Relaxed surfaces of Mg4Ga2N (I41/amd)

Miller indices refer to the conventional cell with roughly a = 4.3 Å, c = 25.4 Å. A slab's termination, or an adsorbate's site, needn't be the most stable one. Unless it was free, the lattice is the bulk crystal's, which may come from another functional.

A (001) slab (4 Ga, 8 Mg and 2 N atoms), relaxed in RPBE with the first 5 atoms held:
14
Lattice="4.3156 0 0 0 4.3156 0 0 0 25.1353" pbc="T T F"
Mg 2.158 3.237 11.398
Mg 0 1.079 11.523
N 2.158 1.079 11.46
Mg 2.158 1.079 13.613
Ga 0 3.237 13.796
Mg 2.158 3.237 7.101
Ga 0 1.079 7.245
Ga 0 3.237 9.143
Mg 2.158 1.079 9.295
Ga 2.158 3.237 15.583
Mg 0 1.079 15.722
Mg 2.158 1.079 17.783
Mg 0 3.237 17.84
N 0 1.079 17.893

A (001) slab with N added as an adsorbate (8 Ga, 16 Mg and 5 N atoms), relaxed in RPBE with the first 20 atoms held:
29
Lattice="4.3156 4.3156 0 -4.3156 4.3156 0 0 0 25.1353" pbc="T T F"
N 0 1.079 5.992
Mg 0 3.237 6.045
N 0 5.395 5.992
Mg 0 7.552 6.045
Mg -2.158 5.395 6.103
Mg 2.158 5.395 6.103
Mg 0 1.079 8.163
Mg 0 5.395 8.163
Ga -2.158 3.237 8.303
Ga 2.158 3.237 8.303
Ga 0 3.237 10.09
Ga 0 7.552 10.09
Mg -2.158 5.395 10.273
Mg 2.158 5.395 10.273
Mg 0 1.079 12.363
N -2.158 5.395 12.425
Mg 0 5.395 12.363
N 2.158 5.395 12.425
Mg -2.158 3.237 12.487
Mg 2.158 3.237 12.487
Mg -2.158 5.395 14.62
Mg 2.155 5.395 14.576
Ga -0.001 3.234 14.703
Ga -0.002 7.556 14.704
Ga -0.034 1.084 16.705
Ga 0.028 5.392 16.701
Mg 2.157 3.178 16.839
Mg -2.161 3.298 16.838
N -2.159 5.396 16.815

A (001) slab with N added as an adsorbate (8 Ga, 16 Mg and 5 N atoms), relaxed in RPBE with the first 18 atoms held:
29
Lattice="4.3156 4.3156 0 -4.3156 4.3156 0 0 0 25.1353" pbc="T T F"
Mg -2.158 3.237 5.851
Mg 2.158 3.237 5.851
Ga 0 1.079 5.995
Ga 0 5.395 5.995
Ga 0 3.237 7.893
Ga 0 7.552 7.893
Mg -2.158 5.395 8.045
Mg 2.158 5.395 8.045
Mg -2.158 3.237 10.148
Mg 2.158 3.237 10.148
N -2.158 5.395 10.21
N 2.158 5.395 10.21
Mg 0 1.079 10.273
Mg 0 5.395 10.273
Mg -2.158 5.395 12.363
Mg 2.158 5.395 12.363
Ga 0 3.237 12.546
Ga 0 7.552 12.546
Ga -2.158 3.237 14.193
Ga 2.158 3.237 14.381
Mg 0 1.079 14.526
Mg 0 5.395 14.526
N -2.158 3.237 16.159
Mg -2.158 5.286 16.618
Mg 2.158 5.503 16.618
N 0 1.079 16.666
Mg -0.129 3.237 16.661
N 0 5.395 16.666
Mg 0.129 7.552 16.661

A (100) slab (16 Ga, 32 Mg and 8 N atoms), relaxed in RPBE with the first 28 atoms held:
56
Lattice="4.3156 0 0 0 25.8108 0 0 0 20.7934" pbc="T T F"
Ga 1.079 0.891 9.318
Mg 3.237 3.289 9.318
Ga 1.079 5.562 9.318
Mg 3.237 7.527 9.318
Mg 1.079 9.741 9.318
N 3.237 9.679 9.318
Mg 3.237 11.831 9.318
Mg 1.079 13.979 9.318
N 1.079 16.132 9.318
Mg 3.237 16.069 9.318
Mg 1.079 18.284 9.318
Ga 3.237 20.249 9.318
Mg 1.079 22.522 9.318
Ga 3.237 24.92 9.318
Mg 3.237 1.074 11.476
Mg 1.079 3.164 11.476
N 3.237 3.226 11.476
Mg 3.237 5.379 11.476
Ga 1.079 7.344 11.476
Mg 3.237 9.617 11.476
Ga 1.079 12.014 11.476
Ga 3.237 13.797 11.476
Mg 1.079 16.194 11.476
Ga 3.237 18.467 11.476
Mg 1.079 20.432 11.476
N 1.079 22.584 11.476
Mg 3.237 22.647 11.476
Mg 1.079 24.737 11.476
Mg 3.237 5.396 7.07
Mg 3.237 9.572 7.143
Ga 1.079 12.027 7.119
Ga 3.237 13.783 7.119
Mg 1.079 16.239 7.143
Mg 1.079 20.415 7.07
Mg 3.237 1.151 7.169
Mg 1.079 3.245 7.24
N 3.237 3.265 7.181
Ga 1.079 7.351 7.178
Ga 3.237 18.46 7.178
N 1.079 22.546 7.181
Mg 3.237 22.566 7.24
Mg 1.079 24.66 7.169
Ga 1.079 5.554 13.615
N 3.237 9.64 13.612
Mg 1.079 9.66 13.553
Mg 3.237 11.754 13.624
Mg 1.079 14.057 13.624
N 1.079 16.171 13.612
Mg 3.237 16.15 13.553
Ga 3.237 20.257 13.615
Ga 1.079 0.878 13.675
Mg 3.237 3.333 13.65
Mg 3.237 7.509 13.723
Mg 1.079 18.301 13.723
Mg 1.079 22.477 13.65
Ga 3.237 24.933 13.675

A (100) slab (16 Ga, 32 Mg and 8 N atoms), relaxed in RPBE with the first 28 atoms held:
56
Lattice="4.3156 0 0 0 25.8108 0 0 0 20.7934" pbc="T T F"
Mg 3.237 5.396 5.82
Mg 1.079 20.415 5.82
Mg 3.237 1.151 5.919
N 3.237 3.265 5.931
Ga 1.079 7.351 5.928
Mg 3.237 9.572 5.893
Ga 1.079 12.027 5.869
Ga 3.237 13.783 5.869
Mg 1.079 16.239 5.893
Ga 3.237 18.46 5.928
N 1.079 22.546 5.931
Mg 1.079 24.66 5.919
Mg 1.079 3.245 5.99
Mg 3.237 22.566 5.99
Ga 1.079 0.891 8.068
Mg 3.237 3.289 8.068
Ga 1.079 5.562 8.068
Mg 3.237 7.527 8.068
Mg 1.079 9.741 8.068
N 3.237 9.679 8.068
Mg 3.237 11.831 8.068
Mg 1.079 13.979 8.068
N 1.079 16.132 8.068
Mg 3.237 16.069 8.068
Mg 1.079 18.284 8.068
Ga 3.237 20.249 8.068
Mg 1.079 22.522 8.068
Ga 3.237 24.92 8.068
Mg 3.237 1.107 10.225
Mg 1.079 3.236 10.217
N 3.237 3.246 10.221
Mg 3.237 5.4 10.234
Mg 3.237 9.517 10.213
Mg 1.079 16.294 10.213
Mg 1.079 20.411 10.234
N 1.079 22.565 10.221
Mg 3.237 22.575 10.217
Mg 1.079 24.703 10.225
Ga 1.079 7.324 10.267
Ga 1.079 11.966 10.253
Ga 3.237 13.845 10.253
Ga 3.237 18.486 10.267
Mg 1.079 9.631 12.295
Mg 3.237 11.725 12.302
Mg 1.079 14.085 12.302
Mg 3.237 16.18 12.295
Ga 1.079 0.882 12.399
Mg 3.237 3.342 12.401
Ga 1.079 5.547 12.407
N 3.237 9.616 12.36
N 1.079 16.195 12.36
Ga 3.237 20.264 12.407
Mg 1.079 22.469 12.401
Ga 3.237 24.929 12.399
Mg 3.237 7.486 12.525
Mg 1.079 18.324 12.525

A (100) slab with N added as an adsorbate (32 Ga, 64 Mg and 17 N atoms), relaxed in RPBE with the first 56 atoms held:
113
Lattice="8.6312 0 0 0 25.8108 0 0 0 20.7934" pbc="T T F"
Mg 3.237 5.396 5.82
Mg 7.552 5.396 5.82
Mg 1.079 20.415 5.82
Mg 5.395 20.415 5.82
Mg 3.237 1.151 5.919
Mg 7.552 1.151 5.919
N 3.237 3.265 5.931
N 7.552 3.265 5.931
Ga 1.079 7.351 5.928
Ga 5.395 7.351 5.928
Mg 3.237 9.572 5.893
Mg 7.552 9.572 5.893
Ga 1.079 12.027 5.869
Ga 5.395 12.027 5.869
Ga 3.237 13.783 5.869
Ga 7.552 13.783 5.869
Mg 1.079 16.239 5.893
Mg 5.395 16.239 5.893
Ga 3.237 18.46 5.928
Ga 7.552 18.46 5.928
N 1.079 22.546 5.931
N 5.395 22.546 5.931
Mg 1.079 24.66 5.919
Mg 5.395 24.66 5.919
Mg 1.079 3.245 5.99
Mg 5.395 3.245 5.99
Mg 3.237 22.566 5.99
Mg 7.552 22.566 5.99
Ga 1.079 0.891 8.068
Ga 5.395 0.891 8.068
Mg 3.237 3.289 8.068
Mg 7.552 3.289 8.068
Ga 1.079 5.562 8.068
Ga 5.395 5.562 8.068
Mg 3.237 7.527 8.068
Mg 7.552 7.527 8.068
Mg 1.079 9.741 8.068
N 3.237 9.679 8.068
Mg 5.395 9.741 8.068
N 7.552 9.679 8.068
Mg 3.237 11.831 8.068
Mg 7.552 11.831 8.068
Mg 1.079 13.979 8.068
Mg 5.395 13.979 8.068
N 1.079 16.132 8.068
Mg 3.237 16.069 8.068
N 5.395 16.132 8.068
Mg 7.552 16.069 8.068
Mg 1.079 18.284 8.068
Mg 5.395 18.284 8.068
Ga 3.237 20.249 8.068
Ga 7.552 20.249 8.068
Mg 1.079 22.522 8.068
Mg 5.395 22.522 8.068
Ga 3.237 24.92 8.068
Ga 7.552 24.92 8.068
Mg 3.237 1.1 10.224
Mg 7.552 1.099 10.22
Mg 1.078 3.226 10.22
N 3.236 3.237 10.226
Mg 5.395 3.227 10.223
N 7.553 3.237 10.225
Mg 3.237 5.387 10.242
Mg 7.552 5.388 10.248
Mg 3.236 9.567 10.197
Mg 7.553 9.563 10.218
Ga 1.08 11.95 10.225
Ga 5.393 11.949 10.225
Mg 1.03 16.265 10.223
Mg 5.444 16.264 10.223
Mg 1.075 20.421 10.238
Mg 5.399 20.422 10.238
N 1.08 22.575 10.222
Mg 3.237 22.576 10.216
N 5.394 22.575 10.222
Mg 7.552 22.583 10.225
Mg 1.083 24.711 10.223
Mg 5.391 24.711 10.223
Ga 1.075 7.322 10.278
Ga 5.398 7.321 10.277
Ga 7.552 13.798 10.28
Ga 3.236 13.862 10.273
Ga 3.237 18.49 10.257
Ga 7.552 18.482 10.28
N 3.237 9.642 12.343
Mg 1.082 9.664 12.286
Mg 5.391 9.666 12.285
Mg 3.236 11.753 12.28
Mg 7.553 11.762 12.337
Mg 3.237 16.15 12.272
Ga 1.074 0.909 12.422
Ga 5.4 0.909 12.422
Mg 3.235 3.303 12.408
Mg 7.554 3.291 12.409
Ga 1.078 5.551 12.427
Ga 5.396 5.551 12.427
N 7.552 9.656 12.373
Mg 1 14.069 12.409
Mg 5.474 14.069 12.409
N 1.097 16.185 12.353
N 5.376 16.185 12.353
Ga 3.237 20.232 12.403
Ga 7.552 20.277 12.427
Mg 1.086 22.502 12.404
Mg 5.387 22.503 12.404
Ga 3.237 24.9 12.417
Ga 7.552 24.901 12.423
Mg 3.237 7.524 12.512
Mg 7.551 7.529 12.542
N 7.552 13.812 12.484
Mg 7.552 15.945 12.493
Mg 1.036 18.276 12.515
Mg 5.437 18.276 12.514

A (001) slab (4 Ga, 8 Mg and 2 N atoms), relaxed in RPBE with the first 7 atoms held:
14
Lattice="4.3156 0 0 0 4.3156 0 0 0 25.1353" pbc="T T F"
N 0 1.079 5.992
Mg 0 3.237 6.045
Mg 2.158 1.079 6.103
Mg 0 1.079 8.163
Ga 2.158 3.237 8.303
Ga 0 3.237 10.09
Mg 2.158 1.079 10.273
Mg 0 1.079 12.414
N 2.158 1.079 12.405
Mg 2.158 3.237 12.499
Mg 2.158 1.079 14.591
Ga 0 3.237 14.741
Ga 0 1.079 16.639
Mg 2.158 3.237 16.78

A (001) slab with Cl added as an adsorbate (1 Cl, 8 Ga, 16 Mg and 4 N atoms), relaxed in RPBE with the first 14 atoms held:
29
Lattice="4.3156 4.3156 0 -4.3156 4.3156 0 0 0 25.1353" pbc="T T F"
Mg -2.158 3.237 5.851
Mg 2.158 3.237 5.851
Ga 0 1.079 5.995
Ga 0 5.395 5.995
Ga 0 3.237 7.893
Ga 0 7.552 7.893
Mg -2.158 5.395 8.045
Mg 2.158 5.395 8.045
Mg -2.158 3.237 10.148
Mg 2.158 3.237 10.148
N -2.158 5.395 10.21
N 2.158 5.395 10.21
Mg 0 1.079 10.273
Mg 0 5.395 10.273
Mg -2.158 5.412 12.365
Mg 2.158 5.377 12.365
Ga 0.007 3.237 12.561
Ga -0.007 7.552 12.561
Ga -2.158 3.237 14.313
Ga 2.157 3.237 14.389
Mg 0 1.079 14.554
Mg -0.001 5.395 14.554
N -0.003 1.08 16.669
Mg -2.16 5.359 16.72
N -0.003 5.395 16.669
Mg 2.155 5.431 16.718
Mg -0.028 3.237 16.787
Mg 0.022 7.553 16.786
Cl -2.161 3.237 18.402

A (001) slab with H added as an adsorbate (8 Ga, 1 H, 16 Mg and 4 N atoms), relaxed in RPBE with the first 18 atoms held:
29
Lattice="4.3156 4.3156 0 -4.3156 4.3156 0 0 0 25.1353" pbc="T T F"
Mg -2.158 3.237 5.851
Mg 2.158 3.237 5.851
Ga 0 1.079 5.995
Ga 0 5.395 5.995
Ga 0 3.237 7.893
Ga 0 7.552 7.893
Mg -2.158 5.395 8.045
Mg 2.158 5.395 8.045
Mg -2.158 3.237 10.148
Mg 2.158 3.237 10.148
N -2.158 5.395 10.21
N 2.158 5.395 10.21
Mg 0 1.079 10.273
Mg 0 5.395 10.273
Mg -2.158 5.395 12.363
Mg 2.158 5.395 12.363
Ga 0 3.237 12.546
Ga 0 7.552 12.546
Ga -2.158 3.237 14.282
Ga 2.158 3.236 14.409
Mg 0.001 1.079 14.59
Mg -0.001 5.395 14.59
N 0 1.079 16.74
N 0 5.394 16.74
Mg 2.158 5.424 16.744
Mg -0.112 3.236 16.815
Mg -2.158 5.362 16.75
Mg 0.113 7.552 16.817
H -2.157 3.237 17.531

A (001) slab with H added as an adsorbate (8 Ga, 1 H, 16 Mg and 4 N atoms), relaxed in RPBE with the first 18 atoms held:
29
Lattice="4.3156 4.3156 0 -4.3156 4.3156 0 0 0 25.1353" pbc="T T F"
Mg -2.158 3.237 5.851
Mg 2.158 3.237 5.851
Ga 0 1.079 5.995
Ga 0 5.395 5.995
Ga 0 3.237 7.893
Ga 0 7.552 7.893
Mg -2.158 5.395 8.045
Mg 2.158 5.395 8.045
Mg -2.158 3.237 10.148
Mg 2.158 3.237 10.148
N -2.158 5.395 10.21
N 2.158 5.395 10.21
Mg 0 1.079 10.273
Mg 0 5.395 10.273
Mg -2.158 5.395 12.363
Mg 2.158 5.395 12.363
Ga 0 3.237 12.546
Ga 0 7.552 12.546
Mg 0 1.079 14.381
Ga -2.158 3.237 14.422
Ga 2.158 3.237 14.422
Mg 0 5.395 14.467
Mg 0 3.275 16.612
Mg -2.124 5.395 16.55
N 0 5.395 16.648
Mg 2.124 5.395 16.55
Mg 0 7.514 16.612
N 0 1.079 17.06
H 0 1.079 18.102

A (100) slab with H added as an adsorbate (32 Ga, 1 H, 64 Mg and 16 N atoms), relaxed in RPBE with the first 56 atoms held:
113
Lattice="8.6312 0 0 0 25.8108 0 0 0 20.7934" pbc="T T F"
Mg 3.237 5.396 5.82
Mg 7.552 5.396 5.82
Mg 1.079 20.415 5.82
Mg 5.395 20.415 5.82
Mg 3.237 1.151 5.919
Mg 7.552 1.151 5.919
N 3.237 3.265 5.931
N 7.552 3.265 5.931
Ga 1.079 7.351 5.928
Ga 5.395 7.351 5.928
Mg 3.237 9.572 5.893
Mg 7.552 9.572 5.893
Ga 1.079 12.027 5.869
Ga 5.395 12.027 5.869
Ga 3.237 13.783 5.869
Ga 7.552 13.783 5.869
Mg 1.079 16.239 5.893
Mg 5.395 16.239 5.893
Ga 3.237 18.46 5.928
Ga 7.552 18.46 5.928
N 1.079 22.546 5.931
N 5.395 22.546 5.931
Mg 1.079 24.66 5.919
Mg 5.395 24.66 5.919
Mg 1.079 3.245 5.99
Mg 5.395 3.245 5.99
Mg 3.237 22.566 5.99
Mg 7.552 22.566 5.99
Ga 1.079 0.891 8.068
Ga 5.395 0.891 8.068
Mg 3.237 3.289 8.068
Mg 7.552 3.289 8.068
Ga 1.079 5.562 8.068
Ga 5.395 5.562 8.068
Mg 3.237 7.527 8.068
Mg 7.552 7.527 8.068
Mg 1.079 9.741 8.068
N 3.237 9.679 8.068
Mg 5.395 9.741 8.068
N 7.552 9.679 8.068
Mg 3.237 11.831 8.068
Mg 7.552 11.831 8.068
Mg 1.079 13.979 8.068
Mg 5.395 13.979 8.068
N 1.079 16.132 8.068
Mg 3.237 16.069 8.068
N 5.395 16.132 8.068
Mg 7.552 16.069 8.068
Mg 1.079 18.284 8.068
Mg 5.395 18.284 8.068
Ga 3.237 20.249 8.068
Ga 7.552 20.249 8.068
Mg 1.079 22.522 8.068
Mg 5.395 22.522 8.068
Ga 3.237 24.92 8.068
Ga 7.552 24.92 8.068
Mg 3.235 1.098 10.224
Mg 7.552 1.099 10.225
Mg 1.077 3.228 10.22
N 3.234 3.237 10.225
Mg 5.392 3.225 10.225
N 7.55 3.238 10.225
Mg 3.234 5.389 10.247
Mg 7.545 5.391 10.244
Mg 7.532 9.527 10.207
Mg 3.226 9.594 10.225
Mg 1.09 16.217 10.225
Mg 5.415 16.284 10.207
Mg 1.082 20.422 10.247
Mg 5.402 20.42 10.244
N 1.082 22.573 10.225
Mg 3.239 22.583 10.22
N 5.397 22.572 10.225
Mg 7.555 22.586 10.225
Mg 1.08 24.712 10.224
Mg 5.395 24.712 10.225
Ga 1.075 7.321 10.274
Ga 5.383 7.327 10.274
Ga 1.098 12.008 10.274
Ga 5.352 11.964 10.267
Ga 3.218 13.803 10.274
Ga 7.595 13.847 10.267
Ga 3.241 18.49 10.274
Ga 7.564 18.484 10.274
Mg 1.054 9.622 12.27
N 7.532 9.636 12.349
Mg 5.367 9.695 12.309
Mg 7.544 11.735 12.254
Mg 5.403 14.076 12.254
Mg 7.58 16.116 12.309
Mg 3.262 16.188 12.27
N 5.415 16.174 12.349
Ga 1.08 0.911 12.426
Ga 5.392 0.909 12.425
Mg 3.23 3.298 12.408
Mg 7.554 3.301 12.407
Ga 5.38 5.545 12.429
Ga 1.07 5.564 12.43
N 3.209 9.656 12.373
N 1.107 16.155 12.373
Ga 3.245 20.247 12.43
Ga 7.566 20.266 12.429
Mg 1.085 22.513 12.408
Mg 5.393 22.51 12.407
Ga 3.236 24.9 12.426
Ga 7.555 24.902 12.425
Mg 3.236 7.534 12.536
Mg 7.513 7.517 12.539
Mg 3.137 11.771 12.475
Mg 1.179 14.04 12.475
Mg 1.08 18.277 12.536
Mg 5.434 18.293 12.539
H 2.158 12.905 13.7

A (100) slab with H added as an adsorbate (32 Ga, 1 H, 64 Mg and 16 N atoms), relaxed in RPBE with the first 56 atoms held:
113
Lattice="8.6312 0 0 0 25.8108 0 0 0 20.7934" pbc="T T F"
Mg 3.237 5.396 5.82
Mg 7.552 5.396 5.82
Mg 1.079 20.415 5.82
Mg 5.395 20.415 5.82
Mg 3.237 1.151 5.919
Mg 7.552 1.151 5.919
N 3.237 3.265 5.931
N 7.552 3.265 5.931
Ga 1.079 7.351 5.928
Ga 5.395 7.351 5.928
Mg 3.237 9.572 5.893
Mg 7.552 9.572 5.893
Ga 1.079 12.027 5.869
Ga 5.395 12.027 5.869
Ga 3.237 13.783 5.869
Ga 7.552 13.783 5.869
Mg 1.079 16.239 5.893
Mg 5.395 16.239 5.893
Ga 3.237 18.46 5.928
Ga 7.552 18.46 5.928
N 1.079 22.546 5.931
N 5.395 22.546 5.931
Mg 1.079 24.66 5.919
Mg 5.395 24.66 5.919
Mg 1.079 3.245 5.99
Mg 5.395 3.245 5.99
Mg 3.237 22.566 5.99
Mg 7.552 22.566 5.99
Ga 1.079 0.891 8.068
Ga 5.395 0.891 8.068
Mg 3.237 3.289 8.068
Mg 7.552 3.289 8.068
Ga 1.079 5.562 8.068
Ga 5.395 5.562 8.068
Mg 3.237 7.527 8.068
Mg 7.552 7.527 8.068
Mg 1.079 9.741 8.068
N 3.237 9.679 8.068
Mg 5.395 9.741 8.068
N 7.552 9.679 8.068
Mg 3.237 11.831 8.068
Mg 7.552 11.831 8.068
Mg 1.079 13.979 8.068
Mg 5.395 13.979 8.068
N 1.079 16.132 8.068
Mg 3.237 16.069 8.068
N 5.395 16.132 8.068
Mg 7.552 16.069 8.068
Mg 1.079 18.284 8.068
Mg 5.395 18.284 8.068
Ga 3.237 20.249 8.068
Ga 7.552 20.249 8.068
Mg 1.079 22.522 8.068
Mg 5.395 22.522 8.068
Ga 3.237 24.92 8.068
Ga 7.552 24.92 8.068
Mg 3.237 1.099 10.225
Mg 7.552 1.099 10.225
Mg 1.079 3.228 10.2
N 3.231 3.239 10.226
Mg 5.395 3.228 10.245
N 7.558 3.239 10.226
Mg 3.243 5.392 10.249
Mg 7.546 5.392 10.249
Mg 3.248 9.579 10.228
Mg 7.541 9.579 10.228
Ga 1.079 11.983 10.167
Mg 5.395 16.245 10.212
Mg 1.079 16.25 10.22
Mg 5.395 20.418 10.246
N 1.079 22.571 10.226
Mg 3.237 22.581 10.223
N 5.395 22.572 10.224
Mg 7.552 22.581 10.223
Mg 1.079 24.711 10.223
Mg 5.395 24.71 10.225
Ga 1.079 7.313 10.261
Ga 5.395 7.33 10.272
Ga 5.395 11.957 10.263
Ga 3.193 13.785 10.307
Ga 7.596 13.785 10.307
Ga 3.236 18.484 10.277
Ga 7.553 18.484 10.277
Mg 1.079 20.419 10.25
Mg 1.079 9.442 12.291
Mg 5.395 9.848 12.334
Mg 5.395 14.016 12.31
Mg 3.24 16.131 12.299
Mg 7.549 16.131 12.299
Ga 1.079 0.909 12.424
Ga 5.395 0.906 12.43
Mg 3.201 3.303 12.41
Mg 7.588 3.303 12.41
Ga 5.395 5.495 12.427
Ga 1.079 5.623 12.436
N 3.223 9.647 12.378
N 7.566 9.647 12.378
Mg 2.989 11.739 12.406
Mg 7.8 11.739 12.406
Mg 1.079 14.073 12.389
N 5.395 16.14 12.351
N 1.079 16.17 12.371
Ga 3.241 20.251 12.433
Ga 7.548 20.251 12.433
Mg 1.079 22.515 12.409
Mg 5.395 22.505 12.408
Ga 3.234 24.9 12.426
Ga 7.555 24.9 12.426
Mg 3.359 7.53 12.546
Mg 7.43 7.53 12.546
Mg 1.079 18.285 12.543
Mg 5.395 18.268 12.531
H 1.079 12.424 13.464

A (100) slab with H added as an adsorbate (32 Ga, 1 H, 64 Mg and 16 N atoms), relaxed in RPBE with the first 56 atoms held:
113
Lattice="8.6312 0 0 0 25.8108 0 0 0 20.7934" pbc="T T F"
Mg 3.237 5.396 5.82
Mg 7.552 5.396 5.82
Mg 1.079 20.415 5.82
Mg 5.395 20.415 5.82
Mg 3.237 1.151 5.919
Mg 7.552 1.151 5.919
N 3.237 3.265 5.931
N 7.552 3.265 5.931
Ga 1.079 7.351 5.928
Ga 5.395 7.351 5.928
Mg 3.237 9.572 5.893
Mg 7.552 9.572 5.893
Ga 1.079 12.027 5.869
Ga 5.395 12.027 5.869
Ga 3.237 13.783 5.869
Ga 7.552 13.783 5.869
Mg 1.079 16.239 5.893
Mg 5.395 16.239 5.893
Ga 3.237 18.46 5.928
Ga 7.552 18.46 5.928
N 1.079 22.546 5.931
N 5.395 22.546 5.931
Mg 1.079 24.66 5.919
Mg 5.395 24.66 5.919
Mg 1.079 3.245 5.99
Mg 5.395 3.245 5.99
Mg 3.237 22.566 5.99
Mg 7.552 22.566 5.99
Ga 1.079 0.891 8.068
Ga 5.395 0.891 8.068
Mg 3.237 3.289 8.068
Mg 7.552 3.289 8.068
Ga 1.079 5.562 8.068
Ga 5.395 5.562 8.068
Mg 3.237 7.527 8.068
Mg 7.552 7.527 8.068
Mg 1.079 9.741 8.068
N 3.237 9.679 8.068
Mg 5.395 9.741 8.068
N 7.552 9.679 8.068
Mg 3.237 11.831 8.068
Mg 7.552 11.831 8.068
Mg 1.079 13.979 8.068
Mg 5.395 13.979 8.068
N 1.079 16.132 8.068
Mg 3.237 16.069 8.068
N 5.395 16.132 8.068
Mg 7.552 16.069 8.068
Mg 1.079 18.284 8.068
Mg 5.395 18.284 8.068
Ga 3.237 20.249 8.068
Ga 7.552 20.249 8.068
Mg 1.079 22.522 8.068
Mg 5.395 22.522 8.068
Ga 3.237 24.92 8.068
Ga 7.552 24.92 8.068
Mg 3.237 1.093 10.227
Mg 7.552 1.102 10.229
Mg 1.079 3.227 10.229
N 3.237 3.234 10.225
Mg 5.394 3.227 10.229
N 7.552 3.238 10.227
Mg 3.237 5.389 10.25
Mg 7.552 5.39 10.249
Mg 3.237 9.543 10.219
Mg 7.552 9.544 10.219
Mg 1.075 16.256 10.215
Mg 5.398 16.256 10.215
Ga 3.237 18.505 10.24
N 1.094 22.569 10.233
N 5.379 22.569 10.233
Mg 7.552 22.568 10.221
Mg 3.237 22.664 10.185
Mg 1.06 24.72 10.227
Mg 5.413 24.72 10.227
Ga 1.081 7.319 10.278
Ga 5.393 7.319 10.278
Ga 1.077 11.983 10.263
Ga 5.396 11.983 10.263
Ga 3.237 13.835 10.257
Ga 7.552 13.846 10.251
Ga 7.552 18.479 10.271
Mg 1.098 20.422 10.254
Mg 5.376 20.422 10.254
Mg 1.079 9.67 12.308
Mg 5.394 9.67 12.308
Mg 3.237 16.077 12.271
Mg 7.552 16.188 12.32
Ga 1.079 0.912 12.433
Ga 5.394 0.912 12.433
Mg 3.237 3.302 12.41
Mg 7.552 3.299 12.412
Ga 1.081 5.558 12.438
Ga 5.393 5.558 12.438
N 3.237 9.644 12.359
N 7.552 9.636 12.359
Mg 7.552 11.746 12.354
Mg 3.237 11.757 12.353
Mg 1.047 14.066 12.36
Mg 5.426 14.066 12.36
N 1.086 16.185 12.363
N 5.387 16.185 12.363
Ga 7.552 20.243 12.416
Mg 1.053 22.546 12.413
Mg 5.421 22.546 12.413
Ga 3.237 24.905 12.431
Ga 7.552 24.902 12.432
Mg 3.237 7.524 12.548
Mg 7.552 7.519 12.546
Mg 1.125 18.294 12.503
Mg 5.349 18.294 12.503
Ga 3.237 20.354 12.45
H 3.237 19.003 13.53

A (001) slab (4 Ga, 8 Mg and 2 N atoms), relaxed in r2SCAN with the first 5 atoms held:
14
Lattice="4.2252 0 0 0 4.2252 0 0 0 24.9223" pbc="T T F"
Ga 0 3.169 11.246
Mg 2.113 1.056 11.443
N 2.113 1.056 13.55
Mg 2.113 3.169 13.48
Mg 0 1.056 13.62
Mg 0 3.169 7.319
N 2.113 3.169 7.257
Mg 2.113 1.056 7.385
Mg 2.113 3.169 9.389
Ga 0 1.056 9.519
Mg 2.113 1.056 15.666
Ga 0 3.169 15.83
Ga 2.113 3.169 17.595
Mg 0 1.056 17.835

A (101) slab (12 Ga, 24 Mg and 6 N atoms), relaxed in r2SCAN:
42
Lattice="4.2252 0 0 -2.1126 12.8148 0 0 0 26.4751" pbc="T T F"
Mg 1.056 1.093 7.526
N 1.056 3.146 7.587
Mg 1.056 5.268 7.579
Mg 3.169 3.166 7.687
Ga -1.056 7.009 8.136
Mg 1.056 9.193 8.505
Ga -1.056 11.457 8.884
Ga 3.169 0.261 9.037
Mg 1.056 3.084 9.688
Ga 3.169 5.065 10.009
Mg 1.056 6.874 10.263
N 1.056 8.949 10.628
Mg -1.056 8.991 10.599
Mg 1.056 11.022 10.957
Mg 1.056 0.358 11.25
N 1.056 2.418 11.678
Mg 3.169 2.373 11.684
Mg 1.056 4.499 12.095
Ga 3.169 6.386 12.351
Mg 1.056 8.607 12.699
Ga -1.056 10.931 13.08
Ga 1.056 12.609 13.395
Mg 1.056 2.118 13.776
Ga 3.169 4.339 14.124
Mg 1.056 6.226 14.38
N 1.056 8.307 14.797
Mg -1.056 8.352 14.791
Mg 1.056 10.367 15.225
Mg -1.056 12.518 15.518
N 1.056 1.776 15.847
Mg 3.169 1.734 15.876
Mg 1.056 3.852 16.213
Ga 3.169 5.66 16.467
Mg 1.056 7.641 16.787
Ga -1.056 10.464 17.438
Ga 1.056 12.083 17.591
Mg 1.056 1.532 17.97
Ga 3.169 3.716 18.34
Mg -1.056 7.559 18.788
Mg 1.056 5.457 18.896
N 1.056 7.579 18.888
Mg 1.056 9.632 18.949
